Relaxed structures from a DFT study of Ru at the coincidence interface of Mo(110) with β-Si3N4(0001)

They can include metastable forms and reference structures, such as a clean host or a free molecule. Learned potentials proposed many of the starting structures, and made any amorphous part.

A periodic cell (Mo89N64RuSi48), relaxed in r2SCAN with the first 43 atoms held:
202
Lattice="0 7.7175 0 -13.6428 0 0 -1.589 -1.1952 25.0863" pbc="T T T"
Mo -8.42 0.877 0.298
Mo -11.044 1.123 0.42
Mo -5.679 1.087 0.377
Mo -12.134 3.573 0.398
Mo -6.43 3.648 0.365
Mo -1.152 3.65 0.389
Mo -9.145 3.692 0.401
Mo -12.894 6.326 0.419
Mo -1.97 6.362 0.403
Mo -0.095 1.065 0.539
Mo -3.803 3.901 0.468
Mo -4.747 6.328 0.488
Mo -2.956 1.171 0.599
Mo -10.226 6.048 0.669
Mo -7.429 6.262 0.733
N -11.529 1.501 22.033
N -2.222 1.028 22.066
N -6.637 1.457 22.091
Si -14.833 2.458 22.116
N -9.056 4.964 22.099
N -4.761 5.199 22.065
N -13.46 5.405 22.12
Si -10.848 -0.092 22.189
Si -8.401 1.648 22.213
Si -4.013 3.615 22.18
N -2.261 3.849 22.215
Si -1.586 5.47 22.223
Si -7.99 6.339 22.232
N -9.079 0.025 22.329
N -4.514 -0.034 23.431
Si -12.052 2.371 23.426
N -13.751 2.521 23.428
Si -2.784 0.249 23.51
Si -5.623 1.343 23.496
Si -12.49 5.491 23.542
Si -5.175 6.053 23.508
N -11.491 -0.788 23.635
N -8.998 2.539 23.582
N -4.45 2.666 23.573
N -11.335 4.028 23.596
Si -9.538 4.213 23.588
N -6.906 6.341 23.62
N -2.11 6.243 23.74
Mo -10.151 2.359 2.579
Mo -7.407 2.404 2.605
Mo -0.166 4.977 2.606
Mo -11.979 7.518 2.646
Mo -6.498 -0.103 2.72
Mo -12.9 2.396 2.7
Mo -4.7 2.443 2.678
Mo -1.971 2.447 2.661
Mo -11.076 4.912 2.687
Mo -8.31 4.928 2.748
Mo -5.591 4.97 2.727
Mo -2.879 5.015 2.678
Mo -1.068 7.54 2.674
Mo -9.245 7.551 2.685
Mo -3.808 7.559 2.682
Mo -13.797 1.12 4.892
Mo -11.063 1.107 4.901
Mo -8.349 1.118 4.889
Mo -5.599 1.131 4.895
Mo -2.874 1.127 4.909
Mo -11.983 3.671 4.897
Mo -9.244 3.67 4.896
Mo -6.508 3.684 4.915
Mo -3.773 3.703 4.915
Mo -1.06 3.705 4.909
Mo -12.885 6.258 4.893
Mo -10.163 6.256 4.904
Mo -7.427 6.266 4.924
Mo -4.701 6.266 4.918
Mo -1.966 6.272 4.911
Mo -11.98 -0.168 7.124
Mo -9.239 -0.16 7.119
Mo -6.511 -0.158 7.138
Mo -3.777 -0.155 7.146
Mo -1.067 -0.147 7.145
Mo -12.884 2.412 7.131
Mo -10.151 2.402 7.115
Mo -7.406 2.418 7.128
Mo -4.678 2.425 7.132
Mo -1.965 2.415 7.14
Mo -13.795 4.98 7.149
Mo -11.067 4.973 7.128
Mo -8.334 4.977 7.129
Mo -2.868 5.006 7.147
Mo -5.586 4.995 7.152
Mo -11.061 1.138 9.331
Mo -8.31 1.148 9.339
Mo -5.612 1.07 9.34
Mo -9.232 3.691 9.343
Mo -6.492 3.712 9.33
Mo -12.875 6.264 9.338
Mo -2.913 1.126 9.402
Mo -13.812 1.173 9.366
Mo -11.944 3.675 9.386
Mo -3.743 3.736 9.369
Mo -1.072 3.709 9.391
Mo -10.153 6.241 9.357
Mo -7.416 6.264 9.352
Mo -4.71 6.26 9.428
Mo -1.982 6.289 9.423
Ru -4.719 2.55 11.343
Mo -9.17 -0.138 11.403
Mo -12.015 -0.137 11.473
Mo -7.378 2.44 11.527
Mo -13.599 4.966 11.503
Mo -1.046 -0.176 11.553
Mo -6.439 -0.022 11.639
Mo -12.884 2.359 11.589
Mo -10.183 2.355 11.598
Mo -8.298 4.848 11.555
Mo -10.963 5.046 11.611
Mo -5.686 5.124 11.643
Mo -3.756 -0.074 11.718
Mo -2.016 2.276 11.715
Mo -2.901 4.99 11.668
N -2.381 0.687 13.126
N -11.556 1.4 13.34
N -2.39 3.617 13.347
N -6.813 1.316 13.465
Si -4.147 3.45 13.452
N -9.173 4.973 13.511
N -4.687 5.126 13.495
Si -1.349 6.102 13.468
Si -10.904 -0.326 13.572
Si -8.543 1.582 13.586
Si -14.332 3.343 13.598
Si -8.031 6.313 13.572
N -9.177 -0.055 13.658
N -13.683 4.986 13.794
N -4.615 -0.017 14.71
Si -2.861 0.245 14.799
Si -5.718 1.368 14.836
Si -12.054 2.209 14.847
N -11.378 3.837 14.842
Si -5.259 6.06 14.845
Si -9.629 4.062 14.901
N -13.795 2.448 14.972
N -8.929 2.466 15.018
N -4.623 2.729 14.955
Si -12.452 5.2 15.014
N -7.021 6.242 14.979
N -2.048 6.43 14.994
N -11.464 6.642 15.026
N -2.339 1.073 16.278
N -11.599 1.388 16.333
N -6.64 1.408 16.348
Si -1.237 2.442 16.327
Si -4.054 3.645 16.334
N -2.284 3.866 16.272
N -4.784 5.253 16.333
Si -10.867 -0.209 16.423
N -9.108 -0.022 16.398
Si -8.395 1.595 16.419
N -9.127 4.889 16.373
N -13.444 5.287 16.447
Si -1.565 5.476 16.374
Si -8.048 6.28 16.404
N -4.574 -0.001 17.732
Si -2.817 0.201 17.742
Si -5.621 1.419 17.77
Si -12.12 2.259 17.758
N -13.891 2.398 17.775
N -8.871 2.464 17.849
N -4.555 2.828 17.795
N -11.398 3.87 17.795
Si -9.632 4.056 17.817
Si -5.288 6.102 17.775
N -7.054 6.268 17.837
N -2.058 6.324 17.816
Si -12.443 5.291 17.861
N -11.376 6.697 17.872
N -2.292 1.024 19.198
N -11.608 1.434 19.209
N -6.601 1.456 19.228
Si -1.233 2.438 19.216
Si -4.037 3.662 19.244
N -2.277 3.86 19.235
N -4.8 5.254 19.22
Si -10.845 -0.157 19.291
N -9.085 0.018 19.318
Si -8.365 1.628 19.292
N -9.106 4.904 19.252
N -13.439 5.34 19.288
Si -1.569 5.474 19.276
Si -8.04 6.311 19.292
Si -2.802 0.188 20.648
Si -12.104 2.318 20.623
N -13.87 2.445 20.639
N -11.361 -0.966 20.748
N -4.563 -0.001 20.675
Si -5.608 1.424 20.663
N -8.864 2.481 20.728
N -4.523 2.81 20.689
N -11.385 3.929 20.714
Si -9.607 4.086 20.705
Si -12.43 5.35 20.709
Si -5.281 6.1 20.666
N -7.04 6.306 20.728
N -2.077 6.302 20.73

A periodic cell (Mo89N64RuSi48), relaxed in r2SCAN with the first 43 atoms held:
202
Lattice="0 7.7175 0 -13.6428 0 0 -1.589 -1.1952 25.0863" pbc="T T T"
Mo -8.42 0.877 0.298
Mo -11.044 1.123 0.42
Mo -5.679 1.087 0.377
Mo -12.134 3.573 0.398
Mo -6.43 3.648 0.365
Mo -1.152 3.65 0.389
Mo -9.145 3.692 0.401
Mo -12.894 6.326 0.419
Mo -1.97 6.362 0.403
Mo -0.095 1.065 0.539
Mo -3.803 3.901 0.468
Mo -4.747 6.328 0.488
Mo -2.956 1.171 0.599
Mo -10.226 6.048 0.669
Mo -7.429 6.262 0.733
N -11.529 1.501 22.033
N -2.222 1.028 22.066
N -6.637 1.457 22.091
Si -14.833 2.458 22.116
N -9.056 4.964 22.099
N -4.761 5.199 22.065
N -13.46 5.405 22.12
Si -10.848 -0.092 22.189
Si -8.401 1.648 22.213
Si -4.013 3.615 22.18
N -2.261 3.849 22.215
Si -1.586 5.47 22.223
Si -7.99 6.339 22.232
N -9.079 0.025 22.329
N -4.514 -0.034 23.431
Si -12.052 2.371 23.426
N -13.751 2.521 23.428
Si -2.784 0.249 23.51
Si -5.623 1.343 23.496
Si -12.49 5.491 23.542
Si -5.175 6.053 23.508
N -11.491 -0.788 23.635
N -8.998 2.539 23.582
N -4.45 2.666 23.573
N -11.335 4.028 23.596
Si -9.538 4.213 23.588
N -6.906 6.341 23.62
N -2.11 6.243 23.74
Mo -10.152 2.346 2.576
Mo -7.408 2.39 2.604
Mo -0.169 4.965 2.601
Mo -11.982 7.507 2.644
Mo -6.497 -0.117 2.721
Mo -12.901 2.382 2.7
Mo -4.701 2.43 2.676
Mo -1.972 2.435 2.661
Mo -11.077 4.9 2.684
Mo -8.308 4.914 2.744
Mo -5.592 4.956 2.726
Mo -2.881 5.001 2.68
Mo -9.247 7.537 2.685
Mo -3.807 7.545 2.68
Mo -1.07 7.527 2.673
Mo -13.801 1.095 4.889
Mo -11.066 1.081 4.898
Mo -8.347 1.093 4.884
Mo -5.6 1.105 4.894
Mo -2.876 1.101 4.913
Mo -11.988 3.644 4.886
Mo -9.247 3.645 4.887
Mo -6.509 3.66 4.914
Mo -3.774 3.674 4.915
Mo -1.062 3.678 4.909
Mo -12.887 6.232 4.888
Mo -10.165 6.23 4.894
Mo -7.427 6.24 4.919
Mo -4.701 6.239 4.92
Mo -1.969 6.242 4.909
Mo -11.982 -0.213 7.118
Mo -9.242 -0.198 7.115
Mo -6.508 -0.193 7.145
Mo -3.774 -0.194 7.148
Mo -1.061 -0.191 7.138
Mo -12.887 2.365 7.132
Mo -10.155 2.369 7.099
Mo -7.412 2.383 7.117
Mo -4.679 2.384 7.131
Mo -1.967 2.375 7.146
Mo -13.801 4.932 7.136
Mo -11.072 4.929 7.116
Mo -8.346 4.948 7.118
Mo -5.587 4.958 7.147
Mo -2.874 4.964 7.162
Mo -5.618 1.03 9.324
Mo -11.053 1.107 9.319
Mo -8.324 1.095 9.322
Mo -9.236 3.65 9.33
Mo -6.524 3.674 9.298
Mo -12.9 6.19 9.29
Mo -10.161 6.193 9.341
Mo -13.795 1.109 9.374
Mo -2.876 1.061 9.388
Mo -11.954 3.62 9.383
Mo -3.772 3.672 9.389
Mo -1.064 3.656 9.405
Mo -7.419 6.212 9.358
Mo -4.716 6.226 9.436
Mo -1.982 6.241 9.431
Ru -12.019 -0.312 11.332
Mo -9.197 -0.169 11.392
Mo -4.739 2.398 11.37
Mo -7.405 2.394 11.5
Mo -13.573 4.933 11.497
Mo -1.011 -0.189 11.574
Mo -6.499 -0.102 11.639
Mo -12.879 2.315 11.639
Mo -10.223 2.309 11.582
Mo -8.314 4.82 11.56
Mo -10.945 4.936 11.581
Mo -5.663 5.011 11.642
Mo -2.034 2.259 11.739
Mo -2.864 4.984 11.659
Mo -3.797 -0.078 11.766
N -2.34 0.662 13.139
N -11.502 1.629 13.435
N -2.365 3.635 13.367
Si -11.074 -0.097 13.467
N -6.832 1.317 13.463
Si -4.116 3.511 13.498
N -9.158 4.99 13.506
N -4.68 5.181 13.495
Si -1.408 6.069 13.464
N -9.275 -0.01 13.618
Si -8.568 1.606 13.587
Si -14.303 3.366 13.61
Si -8.096 6.377 13.572
N -13.681 5.027 13.779
N -4.614 0.023 14.695
Si -2.85 0.258 14.807
Si -5.725 1.404 14.832
Si -5.282 6.105 14.844
Si -12.025 2.35 14.918
N -11.374 3.97 14.898
Si -9.625 4.12 14.911
N -11.541 6.787 14.948
N -13.778 2.514 15.009
N -8.931 2.516 15.013
N -4.633 2.773 14.973
Si -12.465 5.314 15
N -7.046 6.298 14.966
N -2.069 6.433 15.001
N -2.33 1.094 16.281
N -6.644 1.441 16.345
Si -1.238 2.477 16.342
N -2.296 3.893 16.292
N -4.806 5.289 16.33
Si -10.886 -0.143 16.379
N -9.119 0.024 16.377
N -11.579 1.47 16.362
Si -8.402 1.638 16.412
Si -4.065 3.683 16.352
N -9.123 4.935 16.383
N -13.453 5.345 16.442
Si -1.571 5.502 16.385
Si -8.057 6.33 16.405
N -4.577 0.028 17.73
Si -2.819 0.225 17.746
Si -5.628 1.446 17.769
Si -12.12 2.302 17.786
N -13.895 2.429 17.791
N -8.871 2.499 17.85
N -4.563 2.854 17.802
N -11.403 3.913 17.817
Si -9.636 4.092 17.821
Si -5.297 6.133 17.778
N -7.06 6.308 17.838
N -2.071 6.346 17.825
N -11.383 6.742 17.836
Si -12.446 5.334 17.851
N -2.296 1.042 19.204
N -11.608 1.457 19.219
N -6.605 1.474 19.227
Si -1.238 2.457 19.226
Si -4.042 3.681 19.25
N -2.281 3.878 19.244
N -4.807 5.273 19.218
Si -10.849 -0.135 19.276
N -9.089 0.04 19.311
Si -8.369 1.649 19.288
N -9.108 4.927 19.259
N -13.441 5.366 19.283
Si -1.572 5.492 19.279
Si -8.044 6.334 19.294
Si -2.805 0.195 20.649
Si -12.105 2.329 20.632
N -13.871 2.456 20.645
N -11.361 -0.955 20.736
N -4.566 0.008 20.675
Si -5.611 1.433 20.661
N -8.864 2.49 20.73
N -4.526 2.819 20.689
N -11.387 3.939 20.721
Si -9.609 4.094 20.705
Si -12.431 5.362 20.704
Si -5.284 6.109 20.669
N -7.041 6.319 20.73
N -2.08 6.31 20.736

A periodic cell (Mo89N64RuSi48), relaxed in r2SCAN with the first 43 atoms held:
202
Lattice="0 7.7175 0 -13.6428 0 0 -1.589 -1.1952 25.0863" pbc="T T T"
Mo -8.42 0.877 0.298
Mo -11.044 1.123 0.42
Mo -5.679 1.087 0.377
Mo -12.134 3.573 0.398
Mo -6.43 3.648 0.365
Mo -1.152 3.65 0.389
Mo -9.145 3.692 0.401
Mo -12.894 6.326 0.419
Mo -1.97 6.362 0.403
Mo -0.095 1.065 0.539
Mo -3.803 3.901 0.468
Mo -4.747 6.328 0.488
Mo -2.956 1.171 0.599
Mo -10.226 6.048 0.669
Mo -7.429 6.262 0.733
N -11.529 1.501 22.033
N -2.222 1.028 22.066
N -6.637 1.457 22.091
Si -14.833 2.458 22.116
N -9.056 4.964 22.099
N -4.761 5.199 22.065
N -13.46 5.405 22.12
Si -10.848 -0.092 22.189
Si -8.401 1.648 22.213
Si -4.013 3.615 22.18
N -2.261 3.849 22.215
Si -1.586 5.47 22.223
Si -7.99 6.339 22.232
N -9.079 0.025 22.329
N -4.514 -0.034 23.431
Si -12.052 2.371 23.426
N -13.751 2.521 23.428
Si -2.784 0.249 23.51
Si -5.623 1.343 23.496
Si -12.49 5.491 23.542
Si -5.175 6.053 23.508
N -11.491 -0.788 23.635
N -8.998 2.539 23.582
N -4.45 2.666 23.573
N -11.335 4.028 23.596
Si -9.538 4.213 23.588
N -6.906 6.341 23.62
N -2.11 6.243 23.74
Mo -10.156 2.351 2.578
Mo -7.41 2.396 2.604
Mo -0.171 4.97 2.606
Mo -11.985 7.511 2.645
Mo -6.501 -0.112 2.721
Mo -12.905 2.388 2.701
Mo -4.703 2.434 2.678
Mo -1.973 2.44 2.66
Mo -11.081 4.905 2.684
Mo -8.314 4.919 2.746
Mo -5.595 4.963 2.726
Mo -2.883 5.005 2.679
Mo -9.25 7.542 2.685
Mo -1.073 7.532 2.674
Mo -3.81 7.552 2.683
Mo -13.808 1.107 4.893
Mo -11.074 1.093 4.899
Mo -8.356 1.101 4.887
Mo -5.606 1.114 4.893
Mo -2.882 1.109 4.912
Mo -11.991 3.655 4.893
Mo -9.255 3.656 4.891
Mo -6.515 3.667 4.913
Mo -3.779 3.684 4.913
Mo -1.069 3.691 4.911
Mo -12.892 6.244 4.888
Mo -10.176 6.241 4.9
Mo -7.434 6.248 4.921
Mo -4.706 6.247 4.917
Mo -1.974 6.255 4.913
Mo -11.997 -0.188 7.124
Mo -9.252 -0.185 7.116
Mo -6.518 -0.185 7.144
Mo -3.781 -0.177 7.149
Mo -1.072 -0.182 7.14
Mo -12.899 2.388 7.125
Mo -10.168 2.38 7.112
Mo -7.422 2.396 7.118
Mo -4.689 2.394 7.131
Mo -1.978 2.396 7.149
Mo -13.807 4.955 7.15
Mo -11.088 4.953 7.128
Mo -8.352 4.956 7.114
Mo -5.595 4.967 7.143
Mo -2.885 4.974 7.159
Mo -5.63 1.047 9.319
Mo -11.083 1.107 9.329
Mo -8.337 1.106 9.324
Mo -9.25 3.661 9.334
Mo -6.532 3.689 9.299
Mo -10.165 6.205 9.341
Mo -7.427 6.224 9.348
Mo -2.891 1.072 9.387
Mo -13.834 1.151 9.374
Mo -11.959 3.64 9.384
Mo -3.783 3.69 9.401
Mo -1.078 3.682 9.392
Mo -4.718 6.24 9.443
Mo -12.911 6.251 9.35
Mo -2.001 6.26 9.423
Mo -12.006 -0.232 11.428
Mo -9.215 -0.164 11.411
Mo -4.759 2.413 11.377
Mo -7.409 2.407 11.49
Mo -13.569 4.896 11.485
Ru -1.093 -0.214 11.582
Mo -6.507 -0.103 11.628
Mo -12.919 2.297 11.605
Mo -10.225 2.311 11.589
Mo -8.323 4.835 11.555
Mo -10.98 4.99 11.598
Mo -5.665 5.039 11.648
Mo -2.07 2.259 11.736
Mo -2.846 5.013 11.664
Mo -3.848 -0.033 11.792
N -2.37 0.685 13.112
N -2.368 3.636 13.348
N -11.558 1.438 13.371
Si -1.305 6.137 13.424
N -6.797 1.329 13.452
Si -4.116 3.53 13.494
N -9.129 4.978 13.519
N -4.654 5.202 13.496
Si -10.92 -0.265 13.563
Si -8.534 1.597 13.579
Si -14.313 3.369 13.594
Si -8.021 6.339 13.572
N -9.18 -0.038 13.659
N -13.652 5.018 13.774
N -4.59 0.026 14.701
Si -2.83 0.26 14.801
Si -5.704 1.409 14.829
N -11.359 3.87 14.849
Si -12.039 2.247 14.866
Si -9.609 4.08 14.903
Si -5.249 6.107 14.854
N -13.78 2.49 14.98
N -8.917 2.481 15.014
N -4.622 2.783 14.97
Si -12.433 5.232 15.007
N -7.008 6.273 14.984
N -1.998 6.461 14.968
N -11.457 6.676 15.017
N -2.324 1.097 16.277
N -11.589 1.411 16.343
N -6.627 1.432 16.342
Si -1.226 2.473 16.33
N -2.275 3.896 16.272
N -4.769 5.293 16.337
Si -10.858 -0.187 16.42
N -9.098 -0.003 16.399
Si -8.384 1.612 16.416
Si -4.045 3.682 16.35
N -9.111 4.905 16.377
N -13.428 5.306 16.439
Si -1.543 5.504 16.361
Si -8.038 6.3 16.407
N -4.564 0.024 17.732
Si -2.807 0.222 17.741
Si -5.614 1.442 17.769
Si -12.112 2.276 17.767
N -13.885 2.419 17.779
N -8.863 2.477 17.848
N -4.55 2.852 17.798
N -11.389 3.885 17.799
Si -9.622 4.07 17.817
Si -5.28 6.128 17.782
N -7.045 6.287 17.842
N -2.046 6.345 17.806
Si -12.433 5.306 17.857
N -11.367 6.712 17.867
N -2.287 1.037 19.2
N -11.604 1.444 19.213
N -6.597 1.468 19.225
Si -1.229 2.452 19.219
Si -4.032 3.677 19.25
N -2.273 3.874 19.234
N -4.793 5.27 19.222
Si -10.841 -0.147 19.291
N -9.081 0.028 19.319
Si -8.361 1.637 19.291
N -9.1 4.913 19.254
N -13.433 5.351 19.282
Si -1.563 5.488 19.269
Si -8.035 6.321 19.295
Si -2.799 0.193 20.647
Si -12.102 2.324 20.626
N -13.868 2.452 20.641
N -11.359 -0.962 20.745
N -4.561 0.006 20.675
Si -5.607 1.431 20.662
N -8.862 2.485 20.728
N -4.522 2.817 20.688
N -11.383 3.934 20.715
Si -9.605 4.09 20.704
Si -12.429 5.355 20.707
Si -5.279 6.107 20.67
N -7.037 6.313 20.731
N -2.073 6.308 20.728

A periodic cell (Mo89N64RuSi48), relaxed in r2SCAN with the first 43 atoms held:
202
Lattice="0 7.7175 0 -13.6428 0 0 -1.589 -1.1952 25.0863" pbc="T T T"
Mo -8.42 0.877 0.298
Mo -11.044 1.123 0.42
Mo -5.679 1.087 0.377
Mo -12.134 3.573 0.398
Mo -6.43 3.648 0.365
Mo -1.152 3.65 0.389
Mo -9.145 3.692 0.401
Mo -12.894 6.326 0.419
Mo -1.97 6.362 0.403
Mo -0.095 1.065 0.539
Mo -3.803 3.901 0.468
Mo -4.747 6.328 0.488
Mo -2.956 1.171 0.599
Mo -10.226 6.048 0.669
Mo -7.429 6.262 0.733
N -11.529 1.501 22.033
N -2.222 1.028 22.066
N -6.637 1.457 22.091
Si -14.833 2.458 22.116
N -9.056 4.964 22.099
N -4.761 5.199 22.065
N -13.46 5.405 22.12
Si -10.848 -0.092 22.189
Si -8.401 1.648 22.213
Si -4.013 3.615 22.18
N -2.261 3.849 22.215
Si -1.586 5.47 22.223
Si -7.99 6.339 22.232
N -9.079 0.025 22.329
N -4.514 -0.034 23.431
Si -12.052 2.371 23.426
N -13.751 2.521 23.428
Si -2.784 0.249 23.51
Si -5.623 1.343 23.496
Si -12.49 5.491 23.542
Si -5.175 6.053 23.508
N -11.491 -0.788 23.635
N -8.998 2.539 23.582
N -4.45 2.666 23.573
N -11.335 4.028 23.596
Si -9.538 4.213 23.588
N -6.906 6.341 23.62
N -2.11 6.243 23.74
Mo -10.155 2.357 2.582
Mo -7.411 2.401 2.605
Mo -0.169 4.975 2.606
Mo -11.982 7.516 2.647
Mo -6.502 -0.107 2.722
Mo -12.903 2.392 2.701
Mo -4.704 2.438 2.676
Mo -1.972 2.445 2.66
Mo -11.08 4.909 2.687
Mo -8.314 4.926 2.748
Mo -5.596 4.967 2.726
Mo -2.883 5.01 2.679
Mo -9.251 7.548 2.685
Mo -1.07 7.537 2.673
Mo -3.809 7.555 2.683
Mo -13.803 1.115 4.895
Mo -11.072 1.101 4.902
Mo -8.356 1.11 4.891
Mo -5.607 1.122 4.893
Mo -2.881 1.119 4.91
Mo -11.992 3.665 4.899
Mo -9.253 3.664 4.895
Mo -6.516 3.677 4.914
Mo -3.78 3.695 4.913
Mo -1.064 3.696 4.913
Mo -10.172 6.25 4.907
Mo -12.892 6.251 4.893
Mo -7.436 6.258 4.922
Mo -4.708 6.256 4.919
Mo -1.97 6.263 4.914
Mo -11.984 -0.172 7.134
Mo -9.249 -0.171 7.128
Mo -6.52 -0.173 7.149
Mo -3.783 -0.166 7.142
Mo -1.068 -0.165 7.138
Mo -12.886 2.398 7.145
Mo -10.164 2.396 7.118
Mo -7.421 2.409 7.117
Mo -4.691 2.409 7.126
Mo -1.976 2.412 7.142
Mo -11.081 4.961 7.124
Mo -8.352 4.972 7.129
Mo -13.798 4.971 7.155
Mo -5.604 4.986 7.151
Mo -2.88 4.989 7.157
Mo -8.329 1.132 9.328
Mo -5.629 1.056 9.319
Mo -9.252 3.679 9.34
Mo -6.531 3.7 9.298
Mo -12.878 6.262 9.339
Mo -11.047 1.112 9.373
Mo -2.9 1.095 9.369
Mo -13.829 1.166 9.374
Mo -11.954 3.666 9.396
Mo -3.787 3.706 9.388
Mo -1.08 3.705 9.396
Mo -10.171 6.226 9.378
Mo -4.723 6.243 9.428
Mo -7.449 6.259 9.393
Mo -1.995 6.272 9.417
Ru -9.202 -0.147 11.388
Mo -4.761 2.435 11.363
Mo -12.084 -0.112 11.5
Mo -7.424 2.398 11.496
Mo -8.305 4.799 11.549
Mo -13.596 4.982 11.499
Mo -1.043 -0.166 11.565
Mo -6.439 -0.09 11.621
Mo -12.894 2.388 11.584
Mo -10.213 2.389 11.615
Mo -10.943 5.08 11.626
Mo -3.798 -0.064 11.732
Mo -2.081 2.29 11.72
Mo -5.686 5.047 11.655
Mo -2.879 5.008 11.664
N -2.366 0.684 13.132
N -11.549 1.395 13.321
N -6.802 1.323 13.442
N -2.366 3.65 13.362
Si -4.111 3.513 13.497
N -9.177 5.003 13.496
N -4.666 5.18 13.498
Si -1.367 6.09 13.469
Si -8.007 6.334 13.535
Si -10.88 -0.35 13.552
N -9.161 -0.041 13.623
Si -8.54 1.6 13.578
Si -14.309 3.353 13.59
N -13.673 5.004 13.789
N -4.607 0.012 14.718
Si -2.85 0.256 14.801
Si -5.71 1.395 14.827
Si -12.045 2.211 14.836
N -11.371 3.843 14.832
Si -9.623 4.08 14.889
Si -5.257 6.092 14.855
N -13.786 2.456 14.969
N -8.917 2.484 15.011
N -4.621 2.764 14.971
Si -12.444 5.21 15.009
N -7.018 6.251 14.97
N -2.046 6.438 14.999
N -11.447 6.647 15.021
N -2.331 1.084 16.28
N -11.594 1.395 16.327
N -6.633 1.425 16.341
Si -1.229 2.453 16.326
N -2.278 3.878 16.279
N -4.778 5.275 16.337
Si -10.86 -0.2 16.417
N -9.101 -0.008 16.381
Si -8.388 1.609 16.412
Si -4.048 3.666 16.351
N -9.123 4.9 16.366
N -13.436 5.297 16.443
Si -1.557 5.487 16.377
Si -8.042 6.29 16.394
N -4.57 0.013 17.735
Si -2.812 0.212 17.743
Si -5.618 1.432 17.768
Si -12.115 2.266 17.754
N -13.886 2.407 17.775
N -8.867 2.472 17.845
N -4.553 2.841 17.801
N -11.393 3.877 17.79
Si -9.627 4.065 17.811
Si -5.286 6.117 17.779
N -7.052 6.279 17.833
N -2.053 6.334 17.818
Si -12.436 5.299 17.858
N -11.369 6.705 17.867
N -2.29 1.031 19.2
N -11.605 1.44 19.206
N -6.6 1.463 19.225
Si -1.23 2.445 19.216
Si -4.035 3.67 19.249
N -2.274 3.867 19.237
N -9.103 4.909 19.249
N -4.798 5.263 19.222
Si -10.843 -0.151 19.289
N -9.084 0.024 19.313
Si -8.364 1.634 19.289
N -13.435 5.345 19.285
Si -1.565 5.481 19.276
Si -8.038 6.317 19.289
Si -2.801 0.191 20.647
Si -12.102 2.321 20.622
N -13.868 2.448 20.64
N -11.359 -0.963 20.745
N -4.562 0.003 20.676
Si -5.608 1.427 20.662
N -8.862 2.483 20.727
N -4.523 2.813 20.69
N -11.383 3.932 20.712
Si -9.605 4.088 20.702
Si -12.428 5.352 20.707
Si -5.281 6.104 20.668
N -7.04 6.31 20.727
N -2.075 6.305 20.731
